Relaxed structures from a DFT study of these cases:
- (1-ethyl-1,4-cyclohexadiene)(ethylbenzene)ruthenium adsorbed on a full inhibitor layer of butylphosphonic acid (bound by BuPO3H2 + OH* → PC4H10O3* + H2O; 0.7 per nm²) on methylated amorphous SiO2 (a model of SiOCH), with 2.8 Si-CH3 and 1.4 OH per nm²
- the reaction O-H* + Ru(PhEt)(Et-chd) → O-Ru(PhEt)(Et-chd·H)* (Ru(PhEt)(Et-chd) = (1-ethyl-1,4-cyclohexadiene)(ethylbenzene)ruthenium) at a full inhibitor layer of butylphosphonic acid (bound by BuPO3H2 + OH* → PC4H10O3* + H2O; 0.7 per nm²) on methylated amorphous SiO2 (a model of SiOCH), with 2.8 Si-CH3 and 1.4 OH per nm²
- the reaction [C4H10O3P]* + Ru(PhEt)(Et-chd) → [C4H10O3P]Ru(PhEt)* + Et-chd (Ru(PhEt)(Et-chd) = (1-ethyl-1,4-cyclohexadiene)(ethylbenzene)ruthenium) at a full inhibitor layer of butylphosphonic acid (bound by BuPO3H2 + OH* → PC4H10O3* + H2O; 0.7 per nm²) on methylated amorphous SiO2 (a model of SiOCH), with 2.8 Si-CH3 and 1.4 OH per nm²
- the reaction Ru(PhEt)(Et-chd) → Ru(PhEt)* + Et-chd (Ru(PhEt)(Et-chd) = (1-ethyl-1,4-cyclohexadiene)(ethylbenzene)ruthenium) at a full inhibitor layer of butylphosphonic acid (bound by BuPO3H2 + OH* → PC4H10O3* + H2O; 0.7 per nm²) on methylated amorphous SiO2 (a model of SiOCH), with 2.8 Si-CH3 and 1.4 OH per nm²

They can include metastable forms and reference structures, such as a clean host or a free molecule. Learned potentials proposed many of the starting structures, and made any amorphous part.

A slab (C24H51O58PRuSi29), relaxed in r2SCAN+rVV10 with the first 34 atoms held:
164
Lattice="12.0481 0 0 -0.1842 12.0409 0 0 0 30" pbc="T T F"
H 6.495 8.504 6
H 1.397 2.37 6.221
H 5.891 4.253 6.189
H 11.44 11.547 6.236
O 0.269 11.591 6.618
O 0.771 2.226 6.933
O 8.161 3.645 7.092
H 10.633 4.226 7.212
Si 6.606 3.958 7.436
Si 6.571 8.685 7.449
Si 0.771 0.764 7.654
O 7.192 10.182 7.744
H 2.94 4.14 7.884
Si 9.444 3.98 8.027
O 5.941 2.668 8.148
O 7.549 7.546 8.092
O 5.076 8.57 8.086
O 2.237 0.405 8.21
O 6.488 5.182 8.481
O 9.145 0.083 8.704
O 11.695 0.874 8.784
O 9.067 5.368 8.81
O 3.884 10.753 8.875
O 9.703 2.679 8.951
Si 7.654 6.183 8.968
Si 7.948 10.878 9.001
Si 3.326 0.06 9.346
Si 10.2 1.178 9.301
Si 4.285 9.267 9.312
O 8.806 9.659 9.647
O 2.968 8.441 9.835
O 6.863 11.426 10.101
O 5.329 9.28 10.562
O 2.308 11.819 10.685
Si 3.003 4.297 9.333
O 2.984 5.891 9.482
O 4.475 1.165 9.661
Si 5.362 2.519 9.668
O 4.375 3.747 9.989
O 1.79 3.592 10.152
O 7.309 6.463 10.515
Si 2.842 7.028 10.591
O 6.536 2.645 10.806
O 10.311 1.078 10.907
Si 9.212 9.486 11.212
O 1.405 6.808 11.317
O 10.694 10.018 11.482
O 11.721 3.233 11.558
O 4.139 7.029 11.579
Si 1.291 3.303 11.668
O 9.024 7.972 11.718
Si 7.092 11.468 11.714
Si 10.463 2.309 11.945
O 9.045 3.147 11.897
Si 7.683 7.092 11.948
Si 4.978 8.396 11.917
Si 7.57 2.422 12.037
Si 2.01 0.289 12.136
O 7.917 0.856 12.061
O 8.188 10.363 12.094
O 1.977 1.928 12.218
O 0.305 11.852 12.29
O 6.419 7.961 12.516
O 1.647 4.57 12.646
O 5.87 11.265 12.749
Si 1.128 6.116 12.767
Si 11.469 10.61 12.773
O 4.003 9.233 12.882
O 8.015 5.958 13.024
O 0.351 9.369 13.23
O 2.784 11.589 13.202
O 10.76 1.787 13.443
O 11.664 6.155 13.372
O 7.055 2.779 13.536
H 9.234 3.908 13.754
O 1.905 7.128 13.786
O 10.386 11.205 13.86
Si 3.36 10.275 13.953
H 2.883 2.92 14.323
Si 1.154 8.488 14.327
Si 5.953 11.262 14.414
Si 10.252 0.648 14.469
O 9.192 4.303 14.635
Si 8.49 5.782 14.573
H 8.257 10.348 14.698
O 8.718 0.984 14.786
H 6.999 9.125 14.784
O 6.18 0.752 14.923
Si 7.344 1.873 14.899
H 4.536 2.948 14.912
Si 11.268 6.554 14.942
O 2.334 9.422 14.882
O 9.67 6.849 14.969
O 4.524 10.727 14.954
C 7.256 10.147 15.071
C 3.494 3.073 15.211
O 0.926 11.73 15.18
H 6.22 5.39 15.368
O 0.002 7.965 15.352
H 3.35 4.109 15.532
H 6.713 7.064 15.615
C 7.048 6.027 15.685
O 11.005 0.771 15.924
H 3.179 1.068 15.908
H 1.039 2.589 15.917
H 11.407 4.296 15.896
H 0.88 5.199 16.086
C 11.838 5.27 16.123
H 3.874 7.243 16.158
H 7.261 10.203 16.163
C 3.093 2.086 16.298
P 0.3 0.031 16.359
C 7.258 2.763 16.5
H 6.336 3.339 16.587
H 8.108 3.416 16.674
H 7.267 5.824 16.734
H 11.623 10.005 16.714
C 1.665 2.339 16.781
H 11.57 5.546 17.146
C 3.417 6.917 17.086
H 3.776 2.152 17.155
H 4.567 5.063 17.223
H 2.186 8.682 17.241
O 11.702 10.821 17.231
H 7.236 1.994 17.277
H 4.507 10.033 17.286
H 1.646 3.223 17.425
C 1.045 1.148 17.532
H 5.262 0.365 17.672
C 3.829 5.696 17.696
C 2.44 7.732 17.698
H 6.332 8.372 17.732
H 1.803 0.596 18.095
H 11.375 7.92 18.082
H 6.466 11.405 18.121
H 0.27 1.459 18.237
C 4.55 10.398 18.316
C 5.43 11.649 18.376
H 3.524 10.665 18.596
C 5.999 8.35 18.766
C 3.217 5.307 18.909
C 1.893 7.403 18.963
Ru 4.126 7.364 19.145
C 11.477 7.87 19.169
C 5.052 9.309 19.219
H 7.341 6.77 19.35
H 1.027 9.31 19.32
H 5.618 0.044 19.378
H 3.523 4.389 19.399
C 2.288 6.159 19.546
H 11.25 6.846 19.476
C 0.843 8.269 19.597
H 10.728 8.53 19.611
C 6.797 7.598 19.809
H 7.531 8.21 20.364
H 1.892 5.883 20.517
C 5.643 7.076 20.642
H 0.932 8.207 20.685
C 4.958 9.478 20.725
H 4.09 10.095 20.974
H 5.702 6.095 21.101
C 4.709 8.036 21.108
H 5.842 9.941 21.199
H 4.038 7.797 21.927

A slab (C24H51O58PRuSi29), relaxed in r2SCAN+rVV10 with the first 34 atoms held:
164
Lattice="12.0481 0 0 -0.1842 12.0409 0 0 0 30" pbc="T T F"
H 6.495 8.504 6
H 1.397 2.37 6.221
H 5.891 4.253 6.189
H 11.44 11.547 6.236
O 0.269 11.591 6.618
O 0.771 2.226 6.933
O 8.161 3.645 7.092
H 10.633 4.226 7.212
Si 6.606 3.958 7.436
Si 6.571 8.685 7.449
Si 0.771 0.764 7.654
O 7.192 10.182 7.744
H 2.94 4.14 7.884
Si 9.444 3.98 8.027
O 5.941 2.668 8.148
O 7.549 7.546 8.092
O 5.076 8.57 8.086
O 2.237 0.405 8.21
O 6.488 5.182 8.481
O 9.145 0.083 8.704
O 11.695 0.874 8.784
O 9.067 5.368 8.81
O 3.884 10.753 8.875
O 9.703 2.679 8.951
Si 7.654 6.183 8.968
Si 7.948 10.878 9.001
Si 3.326 0.06 9.346
Si 10.2 1.178 9.301
Si 4.285 9.267 9.312
O 8.806 9.659 9.647
O 2.968 8.441 9.835
O 6.863 11.426 10.101
O 5.329 9.28 10.562
O 2.308 11.819 10.685
Si 3.003 4.297 9.333
O 2.983 5.89 9.482
O 4.475 1.165 9.661
Si 5.363 2.518 9.668
O 4.376 3.747 9.988
O 1.791 3.59 10.152
O 7.309 6.462 10.516
Si 2.843 7.028 10.59
O 6.537 2.644 10.806
O 10.311 1.078 10.907
Si 9.212 9.486 11.212
O 1.405 6.808 11.317
O 10.694 10.016 11.483
O 11.721 3.232 11.558
O 4.139 7.028 11.579
Si 1.292 3.301 11.668
O 9.024 7.971 11.718
Si 7.093 11.468 11.714
Si 10.463 2.309 11.945
O 9.046 3.147 11.896
Si 7.683 7.092 11.948
Si 4.977 8.395 11.916
Si 7.571 2.422 12.037
Si 2.009 0.288 12.136
O 7.918 0.856 12.061
O 8.187 10.362 12.094
O 1.978 1.927 12.22
O 0.304 11.851 12.288
O 6.418 7.961 12.515
O 1.647 4.569 12.646
O 5.869 11.265 12.747
Si 1.129 6.116 12.766
Si 11.469 10.608 12.773
O 4.003 9.232 12.883
O 8.013 5.959 13.027
O 0.351 9.368 13.232
O 2.782 11.586 13.201
O 10.76 1.786 13.443
O 11.664 6.155 13.37
O 7.057 2.78 13.536
H 9.232 3.908 13.755
O 1.906 7.127 13.786
O 10.384 11.204 13.859
Si 3.359 10.274 13.954
H 2.894 2.968 14.332
Si 1.155 8.486 14.328
Si 5.952 11.263 14.412
Si 10.252 0.647 14.469
O 9.19 4.303 14.636
Si 8.49 5.782 14.575
H 8.255 10.349 14.705
O 8.719 0.984 14.787
H 6.998 9.125 14.766
O 6.18 0.753 14.92
Si 7.345 1.874 14.898
H 4.547 2.963 14.921
Si 11.269 6.551 14.941
O 2.335 9.419 14.884
O 9.672 6.848 14.969
O 4.523 10.73 14.952
C 7.252 10.143 15.068
C 3.507 3.089 15.225
O 0.92 11.721 15.171
H 6.218 5.4 15.378
O 0.003 7.962 15.353
H 3.372 4.115 15.577
H 6.724 7.072 15.626
C 7.052 6.032 15.692
O 11.006 0.768 15.925
H 3.172 1.066 15.865
H 1.044 2.583 15.914
H 11.42 4.287 15.875
H 0.883 5.202 16.091
C 11.839 5.262 16.116
H 3.889 7.287 16.22
H 7.248 10.186 16.16
C 3.098 2.074 16.284
P 0.3 0.023 16.354
C 7.258 2.764 16.499
H 6.343 3.352 16.58
H 8.115 3.407 16.678
H 7.276 5.825 16.739
H 11.618 9.999 16.709
C 1.673 2.329 16.774
H 3.782 2.109 17.141
H 11.558 5.524 17.139
C 3.417 6.946 17.134
O 11.702 10.814 17.227
H 7.224 1.996 17.276
H 4.576 5.097 17.264
H 2.147 8.687 17.274
H 4.625 9.944 17.251
H 1.659 3.21 17.421
C 1.054 1.136 17.525
H 5.365 0.292 17.57
C 3.821 5.714 17.732
C 2.41 7.739 17.73
H 6.384 8.27 17.87
H 1.814 0.58 18.082
H 11.334 7.89 18.068
H 6.541 11.351 18.137
H 0.284 1.447 18.236
C 4.612 10.354 18.263
C 5.493 11.605 18.322
H 3.573 10.639 18.468
C 3.197 5.306 18.929
C 5.994 8.304 18.884
C 1.847 7.39 18.979
Ru 4.078 7.376 19.205
C 11.422 7.824 19.155
C 5.048 9.302 19.241
H 5.626 0.04 19.305
H 0.952 9.282 19.345
H 3.502 4.384 19.411
H 11.205 6.792 19.442
C 2.259 6.15 19.565
H 7.258 6.72 19.612
C 0.777 8.235 19.608
H 10.659 8.467 19.597
C 6.714 7.582 20.003
H 1.853 5.863 20.529
H 7.435 8.201 20.569
H 0.851 8.162 20.696
C 4.876 9.545 20.73
C 5.505 7.127 20.796
H 4.014 10.194 20.903
C 4.571 8.128 21.165
H 5.746 10.008 21.228
H 5.514 6.168 21.303
H 3.852 7.945 21.956

A slab (C24H51O58PRuSi29), relaxed in r2SCAN+rVV10 with the first 34 atoms held:
164
Lattice="12.0481 0 0 -0.1842 12.0409 0 0 0 30" pbc="T T F"
H 6.495 8.504 6
H 1.397 2.37 6.221
H 5.891 4.253 6.189
H 11.44 11.547 6.236
O 0.269 11.591 6.618
O 0.771 2.226 6.933
O 8.161 3.645 7.092
H 10.633 4.226 7.212
Si 6.606 3.958 7.436
Si 6.571 8.685 7.449
Si 0.771 0.764 7.654
O 7.192 10.182 7.744
H 2.94 4.14 7.884
Si 9.444 3.98 8.027
O 5.941 2.668 8.148
O 7.549 7.546 8.092
O 5.076 8.57 8.086
O 2.237 0.405 8.21
O 6.488 5.182 8.481
O 9.145 0.083 8.704
O 11.695 0.874 8.784
O 9.067 5.368 8.81
O 3.884 10.753 8.875
O 9.703 2.679 8.951
Si 7.654 6.183 8.968
Si 7.948 10.878 9.001
Si 3.326 0.06 9.346
Si 10.2 1.178 9.301
Si 4.285 9.267 9.312
O 8.806 9.659 9.647
O 2.968 8.441 9.835
O 6.863 11.426 10.101
O 5.329 9.28 10.562
O 2.308 11.819 10.685
Si 3.009 4.297 9.33
O 2.997 5.891 9.473
O 4.472 1.165 9.662
Si 5.363 2.517 9.667
O 4.38 3.747 9.989
O 1.798 3.586 10.144
O 7.313 6.458 10.519
Si 2.842 7.025 10.584
O 6.534 2.633 10.804
O 10.323 1.089 10.905
Si 9.205 9.483 11.213
O 1.398 6.802 11.29
O 11.724 3.256 11.545
O 10.684 10.027 11.482
O 4.134 7.028 11.58
Si 1.296 3.313 11.662
O 9.022 7.97 11.721
Si 7.095 11.472 11.714
Si 10.462 2.335 11.928
O 9.037 3.16 11.876
Si 4.976 8.392 11.912
Si 7.572 2.419 12.033
Si 7.682 7.087 11.955
Si 2 0.291 12.132
O 7.935 0.855 12.056
O 8.175 10.354 12.095
O 1.964 1.928 12.217
O 0.307 11.839 12.347
O 6.414 7.957 12.515
O 1.675 4.58 12.628
O 5.866 11.287 12.745
Si 1.137 6.128 12.751
Si 11.434 10.601 12.794
O 4 9.252 12.857
O 8.011 5.962 13.041
O 2.734 11.605 13.25
O 11.674 6.108 13.348
O 0.276 9.358 13.295
O 10.752 1.822 13.427
O 7.049 2.771 13.528
H 9.211 3.887 13.732
O 1.903 7.164 13.749
Si 3.356 10.268 13.943
O 10.358 11.242 13.851
Si 1.12 8.484 14.372
Si 5.952 11.27 14.41
Si 10.258 0.684 14.458
H 4.215 2.519 14.533
H 3 3.797 14.537
O 9.154 4.256 14.624
Si 8.496 5.755 14.585
H 7.015 9.134 14.745
H 8.259 10.374 14.742
O 8.727 1.007 14.802
O 6.186 0.756 14.929
Si 7.345 1.887 14.904
Si 11.303 6.456 14.937
O 2.313 9.447 14.862
O 4.519 10.733 14.939
O 9.709 6.773 14.989
C 3.747 3.29 15.149
C 7.248 10.149 15.07
H 1.346 2.112 15.308
H 4.513 4.025 15.404
H 6.217 5.455 15.421
O 0.036 7.836 15.379
H 2.514 0.813 15.509
C 7.085 6.041 15.727
H 6.804 7.097 15.691
O 11.099 0.87 15.844
H 11.471 4.136 15.761
C 2.043 1.658 16.022
H 0.928 5.058 16.006
C 11.883 5.105 16.045
O 0.251 10.773 16.147
H 7.21 10.175 16.163
C 3.108 2.684 16.39
H 3.671 7.721 16.407
C 7.26 2.77 16.509
H 6.342 3.349 16.61
H 8.116 3.414 16.684
H 7.325 5.8 16.764
P 11.857 12.031 16.768
H 3.869 2.206 17.02
H 2.65 3.473 16.996
H 11.613 5.315 17.083
C 1.264 1.152 17.237
H 7.244 1.995 17.281
C 3.093 7.366 17.252
H 1.804 9.115 17.285
H 4.779 9.939 17.302
H 4.167 5.472 17.406
H 5.586 0.297 17.48
H 11.093 8.723 17.639
H 0.786 1.981 17.77
C 3.383 6.091 17.823
C 2.032 8.164 17.753
H 1.925 0.642 17.946
O 10.998 11.813 18.094
C 4.577 10.477 18.231
H 3.544 10.838 18.151
H 10.779 10.878 18.207
C 5.513 11.681 18.346
H 6.559 11.363 18.402
H 6.151 8.216 18.46
H 10.63 7.414 18.723
C 10.965 8.454 18.691
C 1.332 7.774 18.909
C 2.661 5.67 18.95
H 10.162 9.054 19.133
H 5.484 0.224 19.245
H 2.891 4.724 19.426
Ru 3.533 7.724 19.376
C 5.573 8.419 19.359
C 4.697 9.536 19.394
H 0.545 9.681 19.41
C 1.687 6.531 19.525
C 0.229 8.634 19.46
H 1.186 6.235 20.44
H 6.476 6.84 20.512
H 0.081 8.4 20.517
C 5.967 7.791 20.679
H 3.456 10.727 20.684
C 4.259 9.99 20.775
C 4.582 7.556 21.246
H 6.625 8.415 21.311
C 3.715 8.677 21.294
H 5.055 10.443 21.392
H 4.383 6.679 21.852
H 2.839 8.667 21.935

A slab (C8H29O58PSi29), relaxed in r2SCAN+rVV10 with the first 34 atoms held:
125
Lattice="12.0481 0 0 -0.1842 12.0409 0 0 0 25" pbc="T T F"
H 6.495 8.504 6
H 1.397 2.37 6.221
H 5.891 4.253 6.189
H 11.44 11.547 6.235
O 0.269 11.591 6.618
O 0.771 2.226 6.933
O 8.161 3.645 7.092
H 10.633 4.226 7.212
Si 6.606 3.958 7.436
Si 6.571 8.685 7.449
Si 0.771 0.764 7.654
O 7.192 10.182 7.744
H 2.94 4.14 7.884
Si 9.444 3.98 8.027
O 5.941 2.668 8.148
O 7.549 7.546 8.092
O 5.076 8.57 8.086
O 2.237 0.405 8.21
O 6.488 5.182 8.481
O 9.145 0.083 8.704
O 11.695 0.874 8.784
O 9.067 5.368 8.81
O 3.884 10.753 8.875
O 9.703 2.679 8.951
Si 7.654 6.183 8.968
Si 7.948 10.878 9.001
Si 3.326 0.06 9.347
Si 10.2 1.178 9.301
Si 4.285 9.267 9.312
O 8.806 9.659 9.647
O 2.968 8.441 9.835
O 6.863 11.426 10.101
O 5.329 9.28 10.562
O 2.308 11.819 10.685
Si 3.011 4.296 9.33
O 2.996 5.889 9.472
O 4.47 1.165 9.661
Si 5.362 2.517 9.666
O 4.382 3.749 9.988
O 1.803 3.575 10.141
O 7.311 6.457 10.518
Si 2.842 7.025 10.581
O 6.533 2.629 10.802
O 10.322 1.089 10.905
Si 9.205 9.484 11.215
O 1.395 6.801 11.282
O 11.723 3.259 11.531
O 10.682 10.023 11.503
O 4.133 7.028 11.578
Si 1.295 3.305 11.657
O 9.022 7.969 11.717
Si 7.092 11.473 11.714
Si 10.46 2.342 11.919
O 9.032 3.162 11.87
Si 4.976 8.392 11.912
Si 7.569 2.418 12.029
Si 7.682 7.088 11.951
Si 2.002 0.278 12.139
O 7.937 0.855 12.056
O 8.17 10.352 12.095
O 1.954 1.918 12.22
O 0.314 11.818 12.363
O 6.414 7.956 12.514
O 1.672 4.577 12.619
Si 1.137 6.127 12.742
O 5.863 11.294 12.746
Si 11.429 10.593 12.821
O 4.007 9.251 12.862
O 8.013 5.964 13.038
O 11.674 6.11 13.341
O 0.246 9.34 13.343
O 2.739 11.589 13.255
O 10.752 1.837 13.419
O 7.039 2.772 13.522
H 9.199 3.889 13.726
O 1.902 7.158 13.741
O 10.348 11.26 13.859
Si 3.361 10.255 13.959
Si 1.125 8.469 14.395
Si 5.949 11.273 14.411
Si 10.255 0.706 14.455
H 4.265 2.608 14.455
H 3.059 3.892 14.472
O 9.14 4.254 14.619
Si 8.5 5.761 14.58
H 7.037 9.146 14.731
H 8.266 10.4 14.713
O 8.725 1.028 14.803
O 6.184 0.758 14.937
Si 7.336 1.895 14.901
Si 11.309 6.438 14.934
O 2.326 9.422 14.876
O 9.719 6.772 14.981
O 4.525 10.727 14.952
C 3.801 3.375 15.08
C 7.263 10.163 15.056
H 1.356 2.253 15.256
H 4.569 4.102 15.346
H 2.51 0.934 15.382
H 6.225 5.48 15.432
O 0.072 7.788 15.418
H 11.398 4.097 15.682
C 7.101 6.056 15.73
H 6.829 7.113 15.701
O 11.093 0.92 15.841
C 2.065 1.765 15.936
H 0.882 4.949 15.975
C 11.841 5.038 16.008
O 0.304 10.855 16.032
H 7.244 10.185 16.148
C 3.158 2.758 16.313
C 7.243 2.78 16.505
H 6.341 3.384 16.591
P 0.053 0.047 16.7
H 8.114 3.4 16.695
H 7.353 5.807 16.761
H 3.914 2.246 16.92
H 2.731 3.544 16.946
H 11.559 5.214 17.048
C 1.314 1.226 17.153
H 7.193 2.003 17.273
H 0.833 2.036 17.711
H 1.995 0.713 17.839
O 11.122 11.825 18.062
H 10.934 10.884 18.155

A slab (C24H51O58PRuSi29), relaxed in r2SCAN+rVV10 with the first 34 atoms held:
164
Lattice="12.0481 0 0 -0.1842 12.0409 0 0 0 30" pbc="T T F"
H 6.495 8.504 6
H 1.397 2.37 6.221
H 5.891 4.253 6.189
H 11.44 11.547 6.235
O 0.269 11.591 6.618
O 0.771 2.226 6.933
O 8.161 3.645 7.092
H 10.633 4.226 7.212
Si 6.606 3.958 7.436
Si 6.571 8.685 7.449
Si 0.771 0.764 7.654
O 7.192 10.182 7.744
H 2.94 4.14 7.884
Si 9.444 3.98 8.027
O 5.941 2.668 8.148
O 7.549 7.546 8.092
O 5.076 8.57 8.086
O 2.237 0.405 8.21
O 6.488 5.182 8.481
O 9.145 0.083 8.704
O 11.695 0.874 8.784
O 9.067 5.368 8.81
O 3.884 10.753 8.875
O 9.703 2.679 8.951
Si 7.654 6.183 8.968
Si 7.948 10.878 9.001
Si 3.326 0.06 9.346
Si 10.2 1.178 9.301
Si 4.285 9.267 9.312
O 8.806 9.659 9.647
O 2.968 8.441 9.835
O 6.863 11.426 10.101
O 5.329 9.28 10.562
O 2.308 11.819 10.685
Si 3.027 4.292 9.316
O 3.077 5.891 9.418
O 4.478 1.156 9.657
Si 5.361 2.51 9.656
O 4.378 3.732 9.998
O 1.798 3.601 10.111
Si 2.876 7.006 10.533
O 7.354 6.369 10.566
O 6.557 2.641 10.745
O 10.36 1.107 10.905
O 1.416 6.748 11.19
Si 9.168 9.468 11.217
O 10.649 10 11.509
Si 1.344 3.299 11.64
O 11.773 3.284 11.565
O 4.136 7.023 11.569
O 9.072 3.207 11.7
O 9.006 7.945 11.676
Si 7.089 11.505 11.719
Si 10.474 2.393 11.894
Si 7.633 2.48 11.936
Si 4.988 8.379 11.909
O 7.935 0.893 12.035
Si 7.71 7.024 12.013
Si 1.969 0.277 12.126
O 8.141 10.352 12.101
O 1.986 1.905 12.165
O 0.282 11.8 12.314
O 6.417 7.926 12.501
O 1.822 4.559 12.582
Si 1.22 6.079 12.651
Si 11.381 10.61 12.806
O 5.856 11.342 12.766
O 4.039 9.209 12.926
O 11.767 5.996 13.246
O 2.692 11.518 13.193
O 8.062 6.085 13.279
O 10.678 1.892 13.413
O 7.137 2.922 13.409
O 0.153 9.354 13.423
O 1.94 7.189 13.621
Si 3.318 10.244 13.94
O 10.329 11.296 13.855
H 10.002 8.326 14.043
H 8.367 8.931 14.135
H 5.352 5.727 14.256
Si 1.072 8.382 14.338
Si 10.187 0.745 14.426
Si 5.822 11.494 14.421
C 9.095 8.312 14.647
O 8.641 1.032 14.742
O 6.029 1.029 14.799
Si 7.322 2.021 14.767
Si 8.565 6.549 14.825
H 5.565 8.13 14.789
Si 11.551 6.052 14.891
O 2.214 9.443 14.877
O 4.418 10.847 14.946
O 1.349 1.166 14.991
H 8.106 10.689 14.982
C 4.874 6.11 15.15
O 9.997 5.778 15.161
O 0.084 7.566 15.343
H 0.243 3.77 15.378
C 7.104 10.623 15.383
C 5.006 7.498 15.461
H 6.855 9.576 15.531
H 1.572 4.91 15.598
H 9.334 8.77 15.608
H 4.129 4.189 15.796
C 0.501 4.764 15.751
O 10.994 0.892 15.856
H 1.168 10.747 15.893
C 4.236 5.242 16.025
O 7.577 6.168 15.987
P 0.504 0.692 16.097
C 7.443 3.057 16.245
H 8.304 3.722 16.173
H 6.573 3.699 16.368
H 7.107 11.101 16.367
O 0.442 11.169 16.385
C 4.428 8.033 16.621
H 0.304 4.796 16.826
H 4.472 9.101 16.803
H 3.168 0.161 16.91
H 7.556 2.425 17.129
H 2.564 2.552 17.067
Ru 5.906 6.416 17.206
H 4.997 1.784 17.335
C 3.841 5.765 17.288
H 7.865 9.244 17.393
C 3.839 7.172 17.571
C 0.792 1.506 17.672
H 0.174 2.406 17.68
H 9.089 7.128 17.676
H 1.584 8.775 17.695
C 3.221 0.675 17.875
C 2.268 1.867 17.868
H 8.841 4.858 17.901
H 3.43 5.088 18.03
H 5.339 0.243 18.113
C 4.662 1.101 18.119
H 1.157 7.122 18.115
H 6.295 9.512 18.131
C 7.288 9.084 18.305
H 0.426 0.851 18.468
H 6.567 4.015 18.488
C 1.673 8.015 18.472
C 6.843 5.052 18.64
C 8.522 6.895 18.577
C 7.177 7.6 18.552
H 2.717 11.996 18.637
C 8.312 5.374 18.701
H 2.368 2.414 18.813
C 3.143 7.718 18.781
H 4.771 1.607 19.082
H 3.641 8.636 19.107
H 7.976 10.924 19.228
C 5.919 5.873 19.31
H 9.1 7.268 19.434
H 1.155 8.378 19.361
C 7.951 9.855 19.453
H 8.717 4.995 19.649
H 3.214 7.003 19.605
H 8.979 9.529 19.617
H 4.98 5.452 19.66
C 6.407 7.2 19.805
H 5.575 7.881 20
H 7.403 9.725 20.389
H 7.017 7.149 20.723

A slab (C24H51O58PRuSi29), relaxed in r2SCAN+rVV10 with the first 34 atoms held:
164
Lattice="12.0481 0 0 -0.1842 12.0409 0 0 0 30" pbc="T T F"
H 6.495 8.504 6
H 1.397 2.37 6.221
H 5.891 4.253 6.189
H 11.44 11.547 6.235
O 0.269 11.591 6.618
O 0.771 2.226 6.933
O 8.161 3.645 7.092
H 10.633 4.226 7.212
Si 6.606 3.958 7.436
Si 6.571 8.685 7.449
Si 0.771 0.764 7.654
O 7.192 10.182 7.744
H 2.94 4.14 7.884
Si 9.444 3.98 8.027
O 5.941 2.668 8.148
O 7.549 7.546 8.092
O 5.076 8.57 8.086
O 2.237 0.405 8.21
O 6.488 5.182 8.481
O 9.145 0.083 8.704
O 11.695 0.874 8.784
O 9.067 5.368 8.81
O 3.884 10.753 8.875
O 9.703 2.679 8.951
Si 7.654 6.183 8.968
Si 7.948 10.878 9.001
Si 3.326 0.06 9.346
Si 10.2 1.178 9.301
Si 4.285 9.267 9.312
O 8.806 9.659 9.647
O 2.968 8.441 9.835
O 6.863 11.426 10.101
O 5.329 9.28 10.562
O 2.308 11.819 10.685
Si 3.026 4.293 9.316
O 3.077 5.892 9.421
O 4.479 1.155 9.658
Si 5.361 2.51 9.655
O 4.375 3.731 9.998
O 1.795 3.604 10.112
Si 2.876 7.007 10.535
O 7.354 6.37 10.566
O 6.557 2.646 10.743
O 10.365 1.108 10.904
O 1.417 6.75 11.193
Si 9.17 9.467 11.216
O 10.653 9.996 11.5
Si 1.344 3.301 11.642
O 11.773 3.286 11.572
O 4.135 7.026 11.572
O 9.074 3.209 11.703
O 9.007 7.945 11.676
Si 7.093 11.507 11.72
Si 10.475 2.392 11.896
Si 7.636 2.479 11.931
Si 4.989 8.382 11.91
O 7.945 0.895 12.018
Si 7.71 7.025 12.014
Si 1.97 0.279 12.125
O 8.144 10.353 12.101
O 1.988 1.907 12.164
O 0.283 11.8 12.309
O 6.417 7.928 12.502
O 1.823 4.56 12.584
Si 1.222 6.079 12.654
Si 11.389 10.603 12.796
O 5.868 11.354 12.78
O 4.044 9.218 12.927
O 11.769 5.999 13.247
O 2.692 11.525 13.196
O 8.061 6.086 13.279
O 10.677 1.883 13.413
O 7.135 2.907 13.406
O 0.165 9.348 13.408
O 1.946 7.186 13.627
Si 3.32 10.251 13.941
O 10.34 11.28 13.851
H 9.999 8.332 14.045
H 8.364 8.939 14.138
H 5.357 5.726 14.239
Si 1.078 8.384 14.336
Si 10.19 0.727 14.418
Si 5.826 11.499 14.436
C 9.091 8.318 14.648
O 8.638 0.996 14.717
O 6.037 1.032 14.829
Si 7.34 2.012 14.766
Si 8.561 6.554 14.826
H 5.556 8.126 14.793
Si 11.549 6.06 14.892
O 2.215 9.447 14.877
O 1.335 1.192 14.989
H 8.1 10.68 15.029
O 4.415 10.856 14.95
C 4.874 6.1 15.134
O 9.995 5.786 15.163
O 0.084 7.574 15.342
H 0.252 3.779 15.369
C 7.09 10.612 15.409
C 4.996 7.486 15.457
H 6.835 9.564 15.544
H 1.569 4.928 15.611
H 9.329 8.772 15.61
H 4.136 4.17 15.761
C 0.498 4.773 15.752
O 10.986 0.876 15.853
H 1.186 10.779 15.903
C 4.236 5.222 15.999
O 7.571 6.177 15.987
P 0.5 0.718 16.103
H 8.483 3.623 16.121
C 7.549 3.065 16.221
H 6.761 3.807 16.329
H 7.074 11.081 16.397
O 0.486 11.206 16.427
C 4.409 8.01 16.618
H 0.292 4.794 16.826
H 4.445 9.076 16.808
H 3.226 0.408 16.878
H 2.432 2.74 17.03
H 7.606 2.451 17.122
Ru 5.894 6.393 17.199
H 4.918 2.187 17.303
C 3.834 5.733 17.265
H 7.833 9.214 17.406
C 3.823 7.138 17.561
C 0.754 1.566 17.667
H 0.07 2.418 17.678
H 9.079 7.102 17.695
H 1.522 8.674 17.697
C 3.244 0.927 17.842
C 2.201 2.04 17.839
H 8.822 4.83 17.883
H 3.424 5.047 18
H 5.393 0.674 18.062
C 4.646 1.47 18.081
H 1.145 7.014 18.138
H 6.275 9.479 18.17
C 7.27 9.049 18.325
H 0.452 0.893 18.474
H 6.546 3.98 18.457
C 1.642 7.924 18.48
H 2.989 0.186 18.608
C 6.824 5.015 18.621
C 8.504 6.858 18.588
C 7.159 7.563 18.562
C 8.293 5.335 18.69
H 2.269 2.601 18.778
C 3.122 7.668 18.775
H 4.717 1.976 19.048
H 3.599 8.599 19.093
C 5.897 5.829 19.296
H 7.962 10.88 19.26
H 1.125 8.282 19.372
H 9.074 7.219 19.455
C 7.952 9.808 19.468
H 8.695 4.943 19.633
H 4.958 5.403 19.638
H 3.219 6.957 19.6
H 8.987 9.489 19.602
C 6.382 7.152 19.807
H 5.55 7.831 20.005
H 7.429 9.659 20.415
H 6.988 7.09 20.728
